Relaxed structures: R-3 ZnSnF6(01-12) on I4/mcm Ba3SiO5(110)

2 cells of ZnSnF6(01-12) on 1 of Ba3SiO5(110), with [2-201] along [1-11]; the film is strained by +2.5% and +2.5% in the plane and +0.1% along its normal. The learned potential PET-MAD placed the film on the substrate, for up to three pairs of terminations. DFT then relaxed up to 6 Å on each side of the interface, with the rest of the substrate held and the rest of the film rigid, and the same atoms of each slab alone.

The interface (24 Ba, 60 F, 40 O, 8 Si, 10 Sn and 10 Zn atoms), relaxed in r2SCAN+rVV10:
152
Lattice="7.6082 0 0 -0.6962 7.5763 0 0 0 51.84" pbc="T T F"
Ba 1.722 1.895 6.531
O 6.518 4.481 6.948
O 3.862 6.892 6.947
Si 3.742 0.054 8.116
O 3.803 1.718 8.077
O 7.258 2.069 8.071
Si -0.288 3.734 8.12
O 1.365 3.944 8.084
Ba 4.003 4.388 8.084
Ba 6.361 6.976 8.079
O 1.393 7.417 8.071
O 6.668 4.319 9.525
O 3.689 7.037 9.522
Ba 1.728 1.893 10.089
Ba 5.532 1.896 10.707
O 3.5 3.836 10.67
Ba 1.38 5.682 10.704
O 6.867 7.53 10.668
Ba 5.183 5.685 11.421
O 3.077 0.663 12.011
O 0.379 3.125 12.011
Si 3.804 0 13.325
O 5.416 0.307 13.325
Ba 0.471 0.517 13.325
Ba 2.984 3.271 13.325
O 5.648 3.481 13.325
Si -0.348 3.788 13.325
O -0.19 5.422 13.325
O 2.949 5.943 13.325
O 3.077 0.663 14.638
O 0.379 3.125 14.638
Ba 5.184 5.682 15.189
O 0 0 15.889
Ba 5.532 1.894 15.889
O 3.456 3.788 15.889
Ba 1.38 5.682 15.889
Ba 1.728 1.894 16.588
O 6.533 4.451 17.139
O 3.835 6.913 17.139
Si 3.804 0 18.453
O 3.963 1.633 18.453
O 7.101 2.155 18.453
Si -0.348 3.788 18.453
O 1.264 4.096 18.453
Ba 3.927 4.305 18.453
Ba 6.44 7.059 18.453
O 1.496 7.269 18.453
O 6.533 4.451 19.766
O 3.835 6.913 19.766
Ba 1.728 1.894 20.317
Ba 5.492 1.906 20.994
O 3.455 3.752 21.049
Ba 1.396 5.651 21.015
O 7.595 0.043 21.065
Ba 5.157 5.662 21.734
O 3.167 0.578 22.149
O 0.323 3.236 22.203
Ba 0.428 0.59 23.548
Si 3.066 7.516 23.536
O 5.649 3.543 23.643
Si -0.35 3.871 23.556
O -0.226 5.512 23.61
O 3.014 5.868 23.552
O 5.351 0.337 23.732
Ba 2.983 3.15 23.778
O 2.802 0.509 24.707
O 0.429 3.18 24.8
Ba 5.094 5.774 25.617
Ba 1.392 5.794 25.904
Ba 5.9 2.042 26.026
O 3.489 3.9 26.323
O 6.683 7.444 26.55
F 4.24 0.208 26.932
F 7.012 4.459 27.007
F 0.194 2.15 28.19
Zn 3.364 3.704 28.186
F 1.361 7.027 28.311
Zn 0.022 0.035 28.413
F 3.861 5.761 28.408
F 5.375 3.201 28.469
Sn 7.189 3.885 28.914
F 1.498 4.355 28.89
Sn 3.189 7.573 28.869
F 3.153 1.825 28.997
F 5.725 0.565 29.217
F 6.623 5.699 29.335
F 0.568 0.381 30.481
F 3.952 4.111 30.51
F 6.963 3.111 30.671
F 2.726 6.967 30.654
F 4.312 1.74 31.898
F 1.84 3.146 31.946
F 0.175 5.545 31.898
F 5.318 6.942 31.925
Sn 3.727 3.584 32.374
Sn -0.414 7.385 32.366
Zn -0.077 3.598 32.483
Zn 3.388 7.373 32.466
F 2.144 0.252 32.894
F 7.292 1.622 32.91
F 5.6 4.04 32.894
F 3.14 5.41 32.91
F 3.428 2.903 34.233
F 6.884 6.691 34.233
F 4.732 0.164 34.251
F 0.58 3.952 34.251
F 0.882 1.449 35.563
F 6.014 2.84 35.585
F 4.338 5.237 35.563
F 1.862 6.628 35.585
Sn 0.281 3.269 36.085
Zn 4.08 3.272 36.085
Zn -0.073 7.06 36.085
Sn 3.737 7.057 36.085
F 3.838 1.302 36.597
F 2.146 3.72 36.58
F -0.314 5.09 36.597
F 5.602 7.508 36.58
F -0.025 2.583 37.919
F 4.735 3.632 37.938
F 3.431 6.371 37.919
F 0.583 7.42 37.938
F 5.037 1.129 39.249
F 0.884 4.917 39.249
F 2.561 2.519 39.272
F 6.017 6.308 39.272
Sn 4.436 2.949 39.772
Zn 0.626 2.952 39.772
Sn 0.283 6.737 39.772
Zn 4.082 6.74 39.772
F 0.402 0.988 40.288
F 6.304 3.374 40.271
F 3.858 4.776 40.288
F 2.152 7.162 40.271
F 4.066 2.258 41.578
F -0.086 6.046 41.578
F 1.207 3.294 41.702
F 4.663 7.082 41.702
F 1.464 0.889 43.058
F 6.607 2.462 43.066
F 4.92 4.677 43.058
F 2.455 6.251 43.066
Zn 4.687 2.744 43.394
Zn 0.535 6.532 43.394
Sn 0.916 2.754 43.599
Sn 4.372 6.542 43.599
F 4.607 0.876 44.027
F 2.846 3.131 43.979
F 0.455 4.664 44.027
F 6.302 6.919 43.979
F 0.541 2.154 45.363
F 3.997 5.942 45.363

The strained slab of R-3 ZnSnF6(01-12) alone (60 F, 10 Sn and 10 Zn atoms), relaxed in r2SCAN+rVV10:
80
Lattice="7.6082 0 0 -0.6962 7.5763 0 0 0 32" pbc="T T F"
F 4.133 0.562 6.72
F -0.018 4.351 6.721
F 0.074 1.865 8.075
F 5.3 3.392 8.12
F 3.53 5.653 8.075
F 1.147 7.179 8.12
Sn 7.227 3.772 8.486
Sn 3.074 7.56 8.485
Zn 0.006 0.002 8.722
Zn 3.462 3.79 8.722
F 5.681 0.275 9.012
F 3.222 1.845 9.018
F 1.53 4.064 9.012
F 6.678 5.633 9.019
F 6.932 3.233 10.381
F 2.781 7.021 10.381
F 0.628 0.468 10.53
F 4.085 4.256 10.53
F 4.296 1.76 11.816
F 1.853 3.166 11.829
F 0.144 5.548 11.816
F 5.309 6.954 11.829
Zn -0.097 3.578 12.285
Sn 3.719 3.581 12.342
Sn -0.433 7.369 12.342
Zn 3.359 7.366 12.285
F 2.13 0.245 12.816
F 7.278 1.616 12.832
F 5.586 4.033 12.816
F 3.126 5.404 12.832
F 4.718 0.157 14.173
F 3.414 2.896 14.155
F 0.566 3.945 14.173
F 6.87 6.684 14.155
F 0.868 1.442 15.485
F 6.001 2.833 15.507
F 4.324 5.23 15.485
F 1.848 6.621 15.507
Sn 0.267 3.262 16.008
Zn 4.066 3.265 16.008
Sn 3.723 7.05 16.008
Zn -0.086 7.053 16.008
F 3.825 1.296 16.519
F 2.133 3.713 16.503
F -0.327 5.084 16.519
F 5.589 7.501 16.503
F -0.039 2.576 17.842
F 3.417 6.364 17.842
F 4.721 3.625 17.86
F 0.569 7.413 17.86
F 5.023 1.122 19.172
F 2.547 2.513 19.194
F 0.871 4.91 19.172
F 6.003 6.301 19.194
Zn 0.612 2.945 19.694
Sn 4.422 2.942 19.694
Sn 0.27 6.73 19.694
Zn 4.068 6.734 19.694
F 0.388 0.981 20.21
F 6.291 3.368 20.193
F 3.844 4.769 20.21
F 2.139 7.156 20.193
F 4.052 2.251 21.5
F -0.1 6.039 21.5
F 1.193 3.287 21.624
F 4.649 7.075 21.624
F 1.451 0.882 22.98
F 6.593 2.456 22.988
F 4.907 4.67 22.98
F 2.441 6.244 22.988
Zn 4.673 2.737 23.316
Zn 0.521 6.525 23.316
Sn 0.902 2.748 23.522
Sn 4.358 6.536 23.522
F 4.594 0.869 23.949
F 2.832 3.124 23.901
F 0.442 4.657 23.949
F 6.288 6.913 23.901
F 0.528 2.148 25.285
F 3.984 5.936 25.285

The interface (24 Ba, 60 F, 40 O, 8 Si, 10 Sn and 10 Zn atoms), relaxed in r2SCAN+rVV10:
152
Lattice="7.6082 0 0 -0.6962 7.5763 0 0 0 53.76" pbc="T T F"
O -0.023 0.604 6.99
Ba 5.591 1.743 7.169
Ba 1.767 1.782 7.597
O 3.814 7.181 8.14
O 6.285 4.064 8.185
O 1.196 3.895 9.313
Ba 6.555 6.837 9.255
Si 3.809 0.111 9.512
Si 7.189 3.6 9.461
Ba 3.792 4.44 9.51
O 3.932 1.762 9.565
O 7.095 1.96 9.614
O 1.499 7.402 9.562
O 6.563 4.377 10.77
O 3.868 6.948 10.762
Ba 1.687 1.885 11.358
Ba 5.557 1.844 11.991
O 3.416 3.888 11.973
Ba 1.328 5.705 12.078
O 6.917 7.499 12.058
Ba 5.184 5.682 12.748
O 3.077 0.663 13.299
O 0.379 3.125 13.299
Si 3.804 0 14.613
O 5.416 0.307 14.613
Ba 0.471 0.517 14.613
Ba 2.984 3.271 14.613
O 5.648 3.481 14.613
Si -0.348 3.788 14.613
O -0.19 5.422 14.613
O 2.949 5.943 14.613
O 3.077 0.663 15.926
O 0.379 3.125 15.926
Ba 5.184 5.682 16.477
O 0 0 17.177
Ba 5.532 1.894 17.177
O 3.456 3.788 17.177
Ba 1.38 5.682 17.177
Ba 1.728 1.894 17.876
O 6.533 4.451 18.427
O 3.835 6.913 18.427
Si 3.804 0 19.74
O 3.963 1.633 19.74
O 7.101 2.155 19.74
Si -0.348 3.788 19.74
O 1.264 4.096 19.74
Ba 3.927 4.305 19.74
Ba 6.44 7.059 19.74
O 1.496 7.269 19.74
O 6.533 4.451 21.054
O 3.835 6.913 21.054
Ba 1.728 1.894 21.605
Ba 5.431 1.858 22.249
O 3.481 3.733 22.316
O 7.541 0.104 22.353
Ba 1.403 5.589 22.352
Ba 5.192 5.58 23.044
O 3.036 0.348 23.425
O 0.052 3.333 23.513
Ba 0.39 0.834 24.733
Si 3.022 7.475 24.834
O -0.066 5.701 24.94
O 5.236 0.532 24.953
Si -0.211 4.042 24.968
O 3.227 5.852 25.061
O 5.818 3.868 25.369
Ba 3.525 2.949 25.832
O 2.697 0.446 25.992
O 0.881 3.421 26.008
Ba 5.301 6.071 26.811
Ba 1.549 5.717 27.175
O 3.729 4.64 27.977
F 3.964 0.123 28.281
F 6.873 4.362 28.37
F 6.199 0.198 29.623
F 4.561 2.463 29.727
F 1.649 4.046 29.7
F 0.21 6.405 29.688
Zn 3.751 4.386 29.806
Sn 4.253 0.581 30.134
Sn -0.187 4.455 30.231
Zn 0.384 0.669 30.349
F 2.294 1.076 30.37
F 7.273 2.491 30.588
F 3.178 6.303 30.637
F 5.595 4.915 30.731
F 3.449 3.799 31.944
F 4.745 0.965 32.002
F 0.484 4.83 32.038
F 6.83 7.466 32.057
F 0.779 2.213 33.318
F 1.707 7.529 33.304
F 5.889 3.689 33.355
F 4.271 6.037 33.396
Sn 4.004 4.12 33.809
Sn 0.541 0.325 33.879
Zn 4.341 0.336 33.856
Zn 0.203 4.117 33.871
F 3.723 2.217 34.339
F -0.429 6.006 34.339
F 6.285 0.754 34.355
F 2.133 4.542 34.355
F 1.2 0.696 35.678
F -0.105 3.436 35.696
F 4.656 4.484 35.678
F 3.352 7.224 35.696
F 4.956 1.914 37.03
F 2.416 3.365 37.008
F 0.804 5.703 37.03
F 5.872 7.153 37.008
Zn 0.892 0.013 37.531
Sn 4.701 0.009 37.531
Sn 0.548 3.797 37.531
Zn 4.348 3.802 37.531
F 2.832 0.434 38.042
F 0.27 1.897 38.026
F 6.288 4.222 38.042
F 3.726 5.686 38.026
F 5.355 0.376 39.365
F 4.05 3.116 39.383
F 1.203 4.164 39.365
F -0.102 6.904 39.383
F 1.503 1.595 40.717
F 6.57 3.045 40.695
F 4.959 5.383 40.717
F 2.418 6.833 40.695
Zn 0.895 3.482 41.217
Sn 4.703 3.477 41.217
Sn 0.551 7.265 41.217
Zn 4.351 7.27 41.217
F 6.983 0.097 41.733
F 4.45 1.577 41.716
F 2.831 3.885 41.733
F 0.298 5.365 41.716
F 1.902 0.12 43.023
F 5.358 3.908 43.023
F 0.608 2.872 43.147
F 4.064 6.66 43.147
F 5.386 1.359 44.511
F 3.027 2.836 44.504
F 1.234 5.147 44.511
F 6.483 6.624 44.504
Zn 4.93 3.245 44.839
Zn 0.778 7.033 44.839
Sn 1.119 3.211 45.045
Sn 4.575 6.999 45.045
F 0.92 1.255 45.425
F 4.376 5.043 45.425
F 6.783 3.495 45.472
F 2.631 7.283 45.472
F 1.682 3.639 46.808
F 5.138 7.427 46.808

The interface (24 Ba, 60 F, 40 O, 8 Si, 10 Sn and 10 Zn atoms), relaxed in r2SCAN+rVV10:
152
Lattice="7.6082 0 0 -0.6962 7.5763 0 0 0 53.76" pbc="T T F"
O 0.164 0.167 7.251
O 3.296 3.608 7.25
Ba 5.532 1.893 7.41
Ba 1.382 5.68 7.411
Ba 1.726 1.891 7.941
O 6.818 4.181 8.244
O 3.543 7.176 8.243
Ba 3.96 4.34 9.633
Ba 6.409 7.023 9.634
Si 3.744 0.053 9.732
Si -0.29 3.731 9.732
O 3.945 1.676 9.846
O 7.125 2.106 9.845
O 1.308 4.08 9.844
O 1.449 7.285 9.847
O 6.48 4.493 10.905
O 3.884 6.863 10.903
Ba 1.728 1.894 11.626
O 0 0 12.288
Ba 5.532 1.894 12.288
O 3.456 3.788 12.288
Ba 1.38 5.682 12.288
Ba 5.184 5.682 12.988
O 3.077 0.663 13.539
O 0.379 3.125 13.539
Si 3.804 0 14.852
O 5.416 0.307 14.852
Ba 0.471 0.517 14.852
Ba 2.984 3.271 14.852
O 5.648 3.481 14.852
Si -0.348 3.788 14.852
O -0.19 5.422 14.852
O 2.949 5.943 14.852
O 3.077 0.663 16.166
O 0.379 3.125 16.166
Ba 5.184 5.682 16.716
O 0 0 17.416
Ba 5.532 1.894 17.416
O 3.456 3.788 17.416
Ba 1.38 5.682 17.416
Ba 1.728 1.894 18.116
O 6.533 4.451 18.666
O 3.835 6.913 18.666
Si 3.804 0 19.98
O 3.963 1.633 19.98
O 7.101 2.155 19.98
Si -0.348 3.788 19.98
O 1.264 4.096 19.98
Ba 3.927 4.305 19.98
Ba 6.44 7.059 19.98
O 1.496 7.269 19.98
O 6.533 4.451 21.294
O 3.835 6.913 21.294
Ba 1.696 1.9 21.864
O 0.048 0.029 22.604
Ba 5.497 1.846 22.641
O 3.358 3.739 22.583
Ba 1.411 5.701 22.598
Ba 5.179 5.657 23.202
O 3.085 0.663 23.787
O 0.363 3.025 24.214
O 5.458 0.196 25.013
O 5.456 3.583 25.027
O 3.017 5.883 24.97
Si 3.126 7.529 25.087
Ba 0.563 0.476 25.197
Ba 2.924 3.187 25.183
O -0.385 5.441 25.179
Si 7.048 3.816 25.309
O 3.107 0.558 26.397
O -0.183 3.298 26.835
Ba 5.081 5.791 26.782
F 3.354 4.023 27.695
F 7.549 0.139 27.754
Zn 7.198 3.355 28.679
F 3.89 1.614 29.148
F -0.365 5.489 29.08
F 4.848 6.871 29.25
F 1.464 2.984 29.309
F 5.28 3.88 29.499
Sn 3.339 3.472 29.578
Sn 6.782 7.332 29.667
Zn 2.973 7.349 29.764
F 6.905 1.634 29.857
F 1.77 0.127 30.042
F 2.81 5.37 29.963
F 3.229 2.996 31.47
F 0.166 3.944 31.545
F 6.469 6.799 31.514
F 4.351 0.205 31.555
F 0.453 1.491 32.887
F 5.584 2.909 32.936
F 3.903 5.333 32.857
F 1.472 6.735 32.867
Sn -0.129 3.347 33.348
Zn 3.664 3.371 33.401
Zn -0.474 7.122 33.402
Sn 3.334 7.151 33.404
F 5.897 0.022 33.874
F 3.437 1.393 33.89
F 1.745 3.81 33.874
F 6.893 5.181 33.89
F 7.181 2.674 35.213
F 4.333 3.722 35.231
F 3.029 6.462 35.213
F 0.181 7.511 35.231
F 4.635 1.219 36.543
F 0.483 5.007 36.543
F 2.159 2.61 36.565
F 5.615 6.398 36.565
Zn 0.224 3.043 37.065
Sn 4.034 3.039 37.065
Sn -0.118 6.827 37.065
Zn 3.68 6.831 37.065
F -0.017 1.073 37.577
F 5.9 3.49 37.56
F 3.439 4.861 37.577
F 1.747 7.278 37.56
F 3.728 2.354 38.899
F 0.88 3.402 38.918
F -0.424 6.142 38.899
F 4.336 7.191 38.918
F 1.182 0.899 40.229
F 4.638 4.687 40.229
F 6.314 2.29 40.252
F 2.162 6.078 40.252
Sn 0.581 2.719 40.752
Zn 4.379 2.723 40.752
Zn 0.227 6.511 40.752
Sn 4.037 6.507 40.752
F 4.155 0.758 41.268
F 2.45 3.145 41.251
F 0.003 4.546 41.268
F 5.906 6.933 41.251
F 0.211 2.028 42.558
F 3.667 5.816 42.558
F 4.96 3.064 42.682
F 0.808 6.852 42.682
F 5.218 0.659 44.038
F 2.752 2.233 44.046
F 1.065 4.447 44.038
F 6.208 6.021 44.046
Zn 0.832 2.514 44.373
Zn 4.288 6.302 44.373
Sn 4.669 2.525 44.579
Sn 0.517 6.313 44.579
F 0.753 0.646 45.007
F 6.599 2.902 44.959
F 4.209 4.435 45.007
F 2.447 6.69 44.959
F 4.295 1.925 46.343
F 0.142 5.713 46.343
